Relaxed point defects in Na3GaO4 (P-1)

Each is one defect in a periodic cell, named by the atoms that it adds and removes. Nearby atoms may have rearranged, and its site needn't be the most stable one. Unless it was free, the lattice is the bulk crystal's, which may come from another functional.

One interstitial He atom (Ga2HeNa6O8), relaxed in r2SCAN with the lattice free:
17
Lattice="3.2079 4.8755 -1.3223 6.5111 0.2994 -0.4075 -0.0655 -1.2263 -6.4892" pbc="T T T"
He 6.383 3.778 -7.98
Na 1.181 -0.081 -6.394
O 5.376 0.498 -6.413
Ga 4.401 2.124 -6.325
O 8.062 2.391 -5.984
O 2.839 1.323 -5.593
O 4.819 3.647 -5.509
Na 3.893 -0.45 -4.609
Na 6.827 1.058 -4.384
Na 2.798 2.857 -3.774
Na 5.731 4.366 -3.545
O 4.805 0.272 -2.644
O 6.786 2.594 -2.565
O 1.564 1.526 -2.174
Ga 5.224 1.796 -1.83
Na 8.443 3.996 -1.766
O 4.25 3.423 -1.741
